Relaxed structures: RuAl(110) on Li-ended LiAlO2(101) (γ-LiAlO2 structure)

The metal film is strained to fit the substrate, and the learned potential PET-MAD placed it. DFT then relaxed the substrate's upper half and the film's two nearest planes, with the rest of the film rigid.

The substrate's slab alone (36 Al, 36 Li and 72 O atoms), relaxed in r2SCAN+rVV10:
144
Lattice="0 5.1427 0 -24.2421 0 0 0 0 30.8578" pbc="T T F"
O -21.124 1.299 5.5
O -13.043 1.299 5.5
O -4.962 1.299 5.5
O -23.177 4.312 5.919
O -15.097 4.312 5.919
O -7.016 4.312 5.919
Al -22.603 0.74 6.029
Al -14.522 0.74 6.029
Al -6.441 0.74 6.029
O -18.422 0.897 6.5
O -10.341 0.897 6.5
O -2.26 0.897 6.5
Al -19.985 1.706 6.714
Al -11.905 1.706 6.714
Al -3.824 1.706 6.714
Al -18.389 4.379 6.811
Al -10.308 4.379 6.811
Al -2.227 4.379 6.811
O -19.782 3.436 6.876
O -11.701 3.436 6.876
O -3.62 3.436 6.876
O -23.449 1.692 7.191
O -15.368 1.692 7.191
O -7.287 1.692 7.191
Al -23.519 3.442 7.348
Al -15.438 3.442 7.348
Al -7.358 3.442 7.348
Li -17.208 1.598 7.747
Li -9.127 1.598 7.747
Li -1.046 1.598 7.747
O -17.135 3.696 7.739
O -9.054 3.696 7.739
O -0.974 3.696 7.739
O -20.548 1.087 8.312
O -12.467 1.087 8.312
O -4.386 1.087 8.312
Li -20.759 4.178 8.351
Li -12.678 4.178 8.351
Li -4.598 4.178 8.351
O -22.53 3.68 8.8
O -14.45 3.68 8.8
O -6.369 3.68 8.8
Li -22.316 1.641 8.861
Li -14.236 1.641 8.861
Li -6.155 1.641 8.861
O -17.918 1.491 9.534
O -9.837 1.491 9.534
O -1.756 1.491 9.534
Li -17.882 3.531 9.482
Li -9.802 3.531 9.482
Li -1.721 3.531 9.482
Al -19.553 0.911 9.764
Al -11.473 0.911 9.764
Al -3.392 0.911 9.764
O -19.555 4.293 9.971
O -11.475 4.293 9.971
O -3.394 4.293 9.971
O -23.274 0.866 10.343
O -15.194 0.866 10.343
O -7.113 0.866 10.343
Al -23.08 4.253 10.374
Al -14.999 4.253 10.374
Al -6.919 4.253 10.374
Al -16.689 1.671 10.778
Al -8.608 1.671 10.778
Al -0.527 1.671 10.778
O -16.483 3.424 10.824
O -8.402 3.424 10.824
O -0.321 3.424 10.824
O -20.245 1.718 11.161
O -12.164 1.718 11.161
O -4.083 1.718 11.161
Al -20.239 3.472 11.372
Al -12.158 3.472 11.372
Al -4.077 3.472 11.372
O -21.872 4.062 11.642
O -13.784 4.071 11.627
O -5.693 4.069 11.646
Li -21.882 0.952 11.827
Li -13.795 0.955 11.828
Li -5.751 0.961 11.822
O -17.256 1.087 12.343
O -1.077 1.068 12.343
Li -1.226 4.171 12.327
O -9.137 1.133 12.365
Li -17.395 4.165 12.373
Li -9.319 4.175 12.385
Li -2.868 1.605 12.744
O -2.99 3.631 12.748
Li -19.052 1.603 12.809
Li -10.951 1.647 12.832
O -19.227 3.652 12.798
O -11.142 3.686 12.783
Li -22.675 3.479 13.277
Li -14.567 3.518 13.278
Li -6.506 3.543 13.357
O -6.452 1.448 13.539
O -22.7 1.489 13.495
O -14.593 1.529 13.468
Al -16.204 0.905 13.757
Al -8.121 0.911 13.806
Al -0.068 0.865 13.77
O -8.148 4.291 13.919
O -0.102 4.243 13.994
O -16.196 4.287 13.961
O -3.713 0.841 14.296
Al -3.562 4.229 14.271
O -20.019 0.847 14.364
O -11.9 0.907 14.365
Al -19.745 4.222 14.376
Al -11.661 4.279 14.36
Al -5.231 1.641 14.777
Al -21.506 1.684 14.811
Al -13.401 1.735 14.792
O -21.265 3.433 14.793
O -5.008 3.433 14.771
O -13.18 3.488 14.756
O -0.78 1.607 15.233
O -16.924 1.682 15.19
O -8.704 1.763 15.24
Al -0.728 3.389 15.439
Al -16.848 3.463 15.417
Al -8.774 3.565 15.45
Li -2.39 0.768 15.639
Li -18.556 0.891 15.627
O -2.431 3.923 15.639
O -18.487 4.093 15.574
O -10.431 4.113 15.562
Li -10.359 0.907 15.713
Li -22.311 4.492 15.879
Li -14.185 4.543 15.878
O -22.214 1.138 16.303
O -14.121 1.195 16.279
O -5.445 1.573 16.494
Li -3.994 2.978 16.5
Li -6.288 3.297 16.499
Li -23.975 0.595 16.6
Li -15.89 0.641 16.576
Li -7.293 0.772 16.712
O -23.884 3.856 16.715
O -15.762 3.907 16.704
O -7.762 4.162 16.699
Li -22.677 2.603 17.258
Li -14.583 2.647 17.25

The substrate's slab alone (36 Al, 36 Li and 72 O atoms), relaxed in r2SCAN+rVV10:
144
Lattice="0 5.1427 0 -24.2421 0 0 0 0 30.8578" pbc="T T F"
O -21.124 1.299 5.5
O -13.043 1.299 5.5
O -4.962 1.299 5.5
O -23.177 4.312 5.919
O -15.097 4.312 5.919
O -7.016 4.312 5.919
Al -22.603 0.74 6.029
Al -14.522 0.74 6.029
Al -6.441 0.74 6.029
O -18.422 0.897 6.5
O -10.341 0.897 6.5
O -2.26 0.897 6.5
Al -19.985 1.706 6.714
Al -11.905 1.706 6.714
Al -3.824 1.706 6.714
Al -18.389 4.379 6.811
Al -10.308 4.379 6.811
Al -2.227 4.379 6.811
O -19.782 3.436 6.876
O -11.701 3.436 6.876
O -3.62 3.436 6.876
O -23.449 1.692 7.191
O -15.368 1.692 7.191
O -7.287 1.692 7.191
Al -23.519 3.442 7.348
Al -15.438 3.442 7.348
Al -7.358 3.442 7.348
Li -17.208 1.598 7.747
Li -9.127 1.598 7.747
Li -1.046 1.598 7.747
O -17.135 3.696 7.739
O -9.054 3.696 7.739
O -0.974 3.696 7.739
O -20.548 1.087 8.312
O -12.467 1.087 8.312
O -4.386 1.087 8.312
Li -20.759 4.178 8.351
Li -12.678 4.178 8.351
Li -4.598 4.178 8.351
O -22.53 3.68 8.8
O -14.45 3.68 8.8
O -6.369 3.68 8.8
Li -22.316 1.641 8.861
Li -14.236 1.641 8.861
Li -6.155 1.641 8.861
O -17.918 1.491 9.534
O -9.837 1.491 9.534
O -1.756 1.491 9.534
Li -17.882 3.531 9.482
Li -9.802 3.531 9.482
Li -1.721 3.531 9.482
Al -19.553 0.911 9.764
Al -11.473 0.911 9.764
Al -3.392 0.911 9.764
O -19.555 4.293 9.971
O -11.475 4.293 9.971
O -3.394 4.293 9.971
O -23.274 0.866 10.343
O -15.194 0.866 10.343
O -7.113 0.866 10.343
Al -23.08 4.253 10.374
Al -14.999 4.253 10.374
Al -6.919 4.253 10.374
Al -16.689 1.671 10.778
Al -8.608 1.671 10.778
Al -0.527 1.671 10.778
O -16.483 3.424 10.824
O -8.402 3.424 10.824
O -0.321 3.424 10.824
O -20.245 1.718 11.161
O -12.164 1.718 11.161
O -4.083 1.718 11.161
Al -20.239 3.472 11.372
Al -12.158 3.472 11.372
Al -4.077 3.472 11.372
O -21.862 4.072 11.632
O -13.781 4.072 11.632
O -5.7 4.072 11.632
Li -21.888 0.958 11.82
Li -13.807 0.958 11.82
Li -5.726 0.958 11.82
O -17.253 1.082 12.339
O -9.173 1.082 12.339
O -1.092 1.082 12.339
Li -17.401 4.162 12.364
Li -9.32 4.162 12.364
Li -1.24 4.162 12.364
Li -19.062 1.602 12.801
Li -10.982 1.602 12.801
Li -2.901 1.602 12.801
O -19.21 3.652 12.788
O -11.13 3.652 12.788
O -3.049 3.652 12.788
Li -22.646 3.508 13.284
Li -14.565 3.508 13.284
Li -6.485 3.508 13.284
O -22.677 1.521 13.47
O -14.596 1.521 13.47
O -6.515 1.521 13.47
Al -16.21 0.892 13.749
Al -8.129 0.892 13.749
Al -0.048 0.892 13.749
O -16.185 4.275 13.953
O -8.104 4.275 13.953
O -0.023 4.275 13.953
O -20.002 0.854 14.357
O -11.921 0.854 14.357
O -3.84 0.854 14.357
Al -19.731 4.23 14.365
Al -11.65 4.23 14.365
Al -3.57 4.23 14.365
Al -21.5 1.693 14.799
Al -13.419 1.693 14.799
Al -5.338 1.693 14.799
O -21.234 3.441 14.791
O -13.153 3.441 14.791
O -5.072 3.441 14.791
O -16.911 1.667 15.19
O -8.83 1.667 15.19
O -0.75 1.667 15.19
Al -16.843 3.45 15.406
Al -8.762 3.45 15.406
Al -0.681 3.45 15.406
Li -18.564 0.902 15.626
Li -10.483 0.902 15.626
Li -2.402 0.902 15.626
O -18.466 4.1 15.564
O -10.385 4.1 15.564
O -2.305 4.1 15.564
Li -22.208 4.488 15.964
Li -14.127 4.488 15.964
Li -6.046 4.488 15.964
O -22.186 1.151 16.298
O -14.105 1.151 16.298
O -6.025 1.151 16.298
Li -23.972 0.595 16.524
Li -15.892 0.595 16.524
Li -7.811 0.595 16.524
O -23.829 3.874 16.696
O -15.749 3.874 16.696
O -7.668 3.874 16.696
Li -22.732 2.57 17.267
Li -14.652 2.57 17.267
Li -6.571 2.57 17.267

The strained film alone (40 Al and 40 Ru atoms), relaxed in r2SCAN+rVV10:
80
Lattice="0 5.1427 0 -24.2421 0 0 0 0 30.8578" pbc="T T F"
Al -15.55 0.325 19.4
Ru -3.429 0.325 19.425
Al -22.823 0.84 19.4
Ru -10.702 0.839 19.425
Ru -17.975 1.354 19.425
Al -5.853 1.354 19.4
Al -13.126 1.868 19.4
Ru -1.005 1.868 19.425
Al -20.399 2.382 19.4
Ru -8.278 2.382 19.425
Ru -15.55 2.896 19.425
Al -3.429 2.897 19.4
Ru -22.823 3.411 19.425
Al -10.702 3.411 19.4
Al -17.974 3.925 19.4
Ru -5.853 3.925 19.425
Ru -13.126 4.439 19.425
Al -1.005 4.439 19.4
Ru -20.399 4.953 19.425
Al -8.278 4.954 19.4
Ru -24.035 0.068 21.519
Al -11.914 0.067 21.528
Al -19.186 0.582 21.528
Ru -7.065 0.582 21.519
Ru -14.338 1.096 21.519
Al -2.217 1.096 21.528
Ru -21.611 1.61 21.519
Al -9.49 1.61 21.528
Al -16.762 2.125 21.528
Ru -4.641 2.125 21.519
Al -24.035 2.639 21.528
Ru -11.914 2.639 21.519
Ru -19.186 3.153 21.519
Al -7.066 3.153 21.528
Al -14.338 3.667 21.528
Ru -2.217 3.667 21.519
Al -21.611 4.182 21.528
Ru -9.49 4.182 21.519
Ru -16.762 4.696 21.519
Al -4.641 4.696 21.528
Al -15.55 0.325 23.621
Ru -3.429 0.325 23.621
Al -22.823 0.839 23.621
Ru -10.702 0.839 23.621
Ru -17.975 1.354 23.621
Al -5.854 1.353 23.621
Al -13.126 1.868 23.621
Ru -1.005 1.868 23.621
Al -20.399 2.382 23.621
Ru -8.278 2.382 23.621
Ru -15.55 2.896 23.621
Al -3.429 2.896 23.621
Ru -22.823 3.411 23.621
Al -10.702 3.411 23.621
Al -17.975 3.925 23.621
Ru -5.853 3.925 23.621
Ru -13.126 4.439 23.621
Al -1.005 4.439 23.621
Ru -20.399 4.953 23.621
Al -8.278 4.953 23.621
Ru -24.035 0.068 25.726
Al -11.914 0.068 25.726
Al -19.187 0.582 25.726
Ru -7.066 0.582 25.726
Ru -14.338 1.096 25.726
Al -2.217 1.096 25.726
Ru -21.611 1.611 25.726
Al -9.49 1.611 25.726
Al -16.762 2.125 25.726
Ru -4.641 2.125 25.726
Al -24.035 2.639 25.726
Ru -11.914 2.639 25.726
Ru -19.187 3.153 25.726
Al -7.066 3.153 25.726
Al -14.338 3.668 25.726
Ru -2.217 3.668 25.726
Al -21.611 4.182 25.726
Ru -9.49 4.182 25.726
Ru -16.762 4.696 25.726
Al -4.642 4.696 25.726
